Relaxed structures: Zn0.5625Mg0.4375S/ZnSe on GaAs(001)

Each layer is strained to the substrate's lattice, and an alloy is one quasirandom cell.

A superlattice of the two layers (Mg11S24Se24Zn37), relaxed in r2SCAN:
96
Lattice="7.9917 0 0 0 7.9917 0 0 0 32.7758" pbc="T T T"
Zn 0.013 0.022 0.609
Zn 3.979 0.024 0.6
Zn 0.015 3.981 0.661
Mg 3.989 3.982 0.663
S 5.99 0.003 1.85
S 1.997 0.063 1.896
S 1.943 3.954 2.008
S 6.051 3.999 1.97
Zn 1.977 1.967 3.278
Mg 6.003 1.955 3.29
Mg 1.982 6.046 3.298
Mg 6.005 6.041 3.297
S 0.061 1.94 4.624
S 3.926 1.947 4.602
S 0 6.056 4.695
S 3.992 6.051 4.674
Zn 0.024 0.027 5.971
Zn 3.967 0.029 5.964
Mg 0.02 3.976 5.983
Mg 3.968 3.976 5.979
S 5.996 0.069 7.207
S 1.989 0.002 7.277
S 5.99 3.948 7.324
S 1.995 4 7.389
Zn 1.982 1.966 8.589
Zn 6.007 1.969 8.575
Zn 1.981 6.03 8.603
Mg 5.999 6.04 8.594
S 3.995 1.926 9.82
S 7.99 1.984 9.867
S 0.058 6.008 9.936
S 3.93 6.063 9.894
Zn 0.023 0.027 11.182
Zn 3.97 0.028 11.178
Zn 0.024 3.97 11.164
Mg 3.967 3.967 11.151
S 5.993 0.004 12.413
S 6.043 3.991 12.435
S 1.995 0.066 12.482
S 1.94 3.925 12.511
Zn 1.977 1.985 13.836
Mg 6.006 1.991 13.814
Mg 1.98 5.997 13.813
Mg 6.008 5.997 13.805
S 3.939 1.995 15.141
S 0.05 1.985 15.174
S 3.994 5.987 15.177
S 7.99 5.995 15.21
Zn 3.98 0.004 16.425
Zn 0.016 3.981 16.446
Zn 3.979 3.981 16.432
Zn 0.015 0.003 16.455
Se 5.986 0.006 17.839
Se 5.99 3.98 17.834
Se 2.002 3.989 17.865
Se 2.006 7.988 17.868
Zn 5.993 5.99 19.241
Zn 2.004 1.991 19.27
Zn 5.993 1.993 19.26
Zn 2.003 5.989 19.267
Se 0 1.993 20.673
Se 4.002 1.993 20.678
Se 4.005 5.987 20.67
Se 7.987 5.988 20.666
Zn 0.003 3.992 22.083
Zn 4.004 3.992 22.085
Zn 0.003 7.984 22.082
Zn 4.004 7.984 22.084
Se 2.004 3.991 23.492
Se 5.998 3.991 23.496
Se 2.003 7.987 23.493
Se 5.999 7.987 23.497
Zn 2.006 1.995 24.906
Zn 5.997 1.994 24.907
Zn 2.006 5.988 24.903
Zn 5.996 5.988 24.904
Se 0.005 2.001 26.315
Se 4.002 1.997 26.326
Se 0.005 5.986 26.308
Se 4.001 5.991 26.32
Zn 0.001 3.997 27.732
Zn 4.002 3.998 27.739
Zn 0.003 7.986 27.711
Zn 4.002 7.987 27.736
Se 1.997 4.002 29.144
Se 1.988 7.987 29.128
Se 6.012 7.984 29.137
Se 6.001 4.007 29.155
Zn 1.984 1.99 30.536
Zn 6.012 1.99 30.541
Zn 1.983 6.004 30.556
Zn 6.01 6.006 30.579
Se 3.995 1.965 31.915
Se 0.004 2.015 31.973
Se 0.013 5.985 32.007
Se 3.985 6.036 31.953
